Relaxed structures: LaCuCdAs2

One point defect at a time was put into LaCuCdAs2: Cd-on-Cu antisite; As vacancy (4-fold site); La vacancy. The perfect cell has 45 atoms. Its lattice was held, and the atoms relaxed.

A neutral Cd-on-Cu antisite in LaCuCdAs2 (P3m1), 45-atom cell, relaxed in r2SCAN:
{"group": "R3m", "cell": {"a": 12.872, "c": 21.898}, "sites": [["As", "3a", 0, 0, 0.1357], ["As", "3a", 0, 0, 0.4706], ["As", "3a", 0, 0, 0.8086], ["As", "9b", 0.2171, 0.4342, 0.6378], ["As", "9b", 0.2221, 0.111, 0.6383], ["As", "9b", 0.2222, 0.4444, 0.9709], ["As", "18c", 0.0006, 0.3351, 0.1403], ["Cd", "3a", 0, 0, 0.0081], ["Cd", "9b", 0.2167, 0.4333, 0.7599], ["Cd", "9b", 0.2206, 0.1103, 0.7584], ["Cd", "9b", 0.2217, 0.4434, 0.091], ["Cu", "3a", 0, 0, 0.3175], ["Cu", "3a", 0, 0, 0.6529], ["Cu", "18c", 0.0012, 0.3365, 0.9869], ["La", "9b", 0.1092, 0.2184, 0.5543], ["La", "9b", 0.1101, 0.555, 0.5556], ["La", "9b", 0.1105, 0.5552, 0.8887]]}

A neutral Cd-on-Cu antisite in LaCuCdAs2 (P3m1), 45-atom cell, relaxed in PBEsol:
{"group": "R3m", "cell": {"a": 12.763, "c": 21.327}, "sites": [["As", "3a", 0, 0, 0.1364], ["As", "3a", 0, 0, 0.4682], ["As", "3a", 0, 0, 0.8078], ["As", "9b", 0.2167, 0.4334, 0.6364], ["As", "9b", 0.2219, 0.111, 0.637], ["As", "9b", 0.222, 0.111, 0.3029], ["As", "18c", 0.0004, 0.335, 0.1391], ["Cd", "3a", 0, 0, 0.0059], ["Cd", "9b", 0.2179, 0.4358, 0.7604], ["Cd", "9b", 0.2203, 0.1101, 0.7589], ["Cd", "9b", 0.2212, 0.4424, 0.0914], ["Cu", "3a", 0, 0, 0.3216], ["Cu", "3a", 0, 0, 0.6548], ["Cu", "18c", 0.0012, 0.3364, 0.9897], ["La", "9b", 0.1089, 0.2178, 0.5535], ["La", "9b", 0.1098, 0.5549, 0.5552], ["La", "9b", 0.1101, 0.5551, 0.8887]]}

A neutral As vacancy (4-fold site) in LaCuCdAs2 (P3m1), 45-atom cell, relaxed in r2SCAN:
{"group": "R3m", "cell": {"a": 12.872, "c": 21.898}, "sites": [["As", "3a", 0, 0, 0.5269], ["As", "3a", 0, 0, 0.8589], ["As", "9b", 0.1047, 0.2094, 0.351], ["As", "9b", 0.1091, 0.2181, 0.0324], ["As", "9b", 0.1098, 0.5549, 0.3641], ["As", "18c", 0.0007, 0.3324, 0.5274], ["Cd", "3a", 0, 0, 0.2582], ["Cd", "3a", 0, 0, 0.6474], ["Cd", "3a", 0, 0, 0.9796], ["Cd", "18c", 0.0037, 0.3366, 0.6494], ["Cu", "9b", 0.0773, 0.5386, 0.9032], ["Cu", "9b", 0.1106, 0.2213, 0.8742], ["Cu", "9b", 0.1107, 0.2214, 0.5409], ["La", "9b", 0.2205, 0.4411, 0.4433], ["La", "9b", 0.2211, 0.1106, 0.4423], ["La", "9b", 0.2211, 0.4422, 0.781]]}

A neutral As vacancy (4-fold site) in LaCuCdAs2 (P3m1), 45-atom cell, relaxed in PBEsol:
{"group": "R3m", "cell": {"a": 12.763, "c": 21.327}, "sites": [["As", "3a", 0, 0, 0.5267], ["As", "3a", 0, 0, 0.857], ["As", "9b", 0.1015, 0.2031, 0.3497], ["As", "9b", 0.1092, 0.2183, 0.0311], ["As", "9b", 0.1094, 0.5547, 0.3632], ["As", "18c", 0.0004, 0.3351, 0.1935], ["Cd", "3a", 0, 0, 0.2546], ["Cd", "3a", 0, 0, 0.6488], ["Cd", "3a", 0, 0, 0.9796], ["Cd", "18c", 0.0009, 0.3352, 0.6508], ["Cu", "9b", 0.0798, 0.5399, 0.9009], ["Cu", "9b", 0.1106, 0.2212, 0.8764], ["Cu", "9b", 0.1108, 0.2216, 0.5443], ["La", "9b", 0.2202, 0.4403, 0.443], ["La", "9b", 0.2215, 0.1108, 0.4431], ["La", "9b", 0.2216, 0.4432, 0.7807]]}

A neutral La vacancy in LaCuCdAs2 (P3m1), 45-atom cell, relaxed in r2SCAN:
{"group": "R3m", "cell": {"a": 12.872, "c": 21.898}, "sites": [["As", "9b", 0.1093, 0.2186, 0.4158], ["As", "9b", 0.1099, 0.5549, 0.7502], ["As", "9b", 0.1106, 0.2212, 0.7495], ["As", "9b", 0.2212, 0.1106, 0.9182], ["As", "9b", 0.2213, 0.1106, 0.2505], ["As", "9b", 0.2222, 0.1111, 0.5844], ["Cd", "9b", 0.1064, 0.5532, 0.5369], ["Cd", "9b", 0.1089, 0.5545, 0.2018], ["Cd", "9b", 0.1091, 0.2182, 0.2047], ["Cu", "9b", 0.2197, 0.1098, 0.4304], ["Cu", "9b", 0.2211, 0.4422, 0.4343], ["Cu", "9b", 0.2214, 0.4428, 0.7701], ["La", "3a", 0, 0, 0.6642], ["La", "3a", 0, 0, 0.9992], ["La", "18c", 0.0043, 0.3369, 0.9974]]}

A neutral La vacancy in LaCuCdAs2 (P3m1), 45-atom cell, relaxed in PBEsol:
{"group": "R3m", "cell": {"a": 12.763, "c": 21.327}, "sites": [["As", "9b", 0.1078, 0.2157, 0.4129], ["As", "9b", 0.1106, 0.5553, 0.7485], ["As", "9b", 0.1109, 0.2217, 0.7481], ["As", "9b", 0.2191, 0.1095, 0.2502], ["As", "9b", 0.2213, 0.1106, 0.9157], ["As", "9b", 0.2216, 0.1108, 0.5829], ["Cd", "9b", 0.1049, 0.5524, 0.5373], ["Cd", "9b", 0.1095, 0.5548, 0.201], ["Cd", "9b", 0.1101, 0.2202, 0.2046], ["Cu", "9b", 0.2206, 0.4413, 0.4376], ["Cu", "9b", 0.2216, 0.1108, 0.4336], ["Cu", "9b", 0.2216, 0.4432, 0.7741], ["La", "3a", 0, 0, 0.6647], ["La", "3a", 0, 0, 0.9988], ["La", "18c", 0.0029, 0.3357, 0.9976]]}
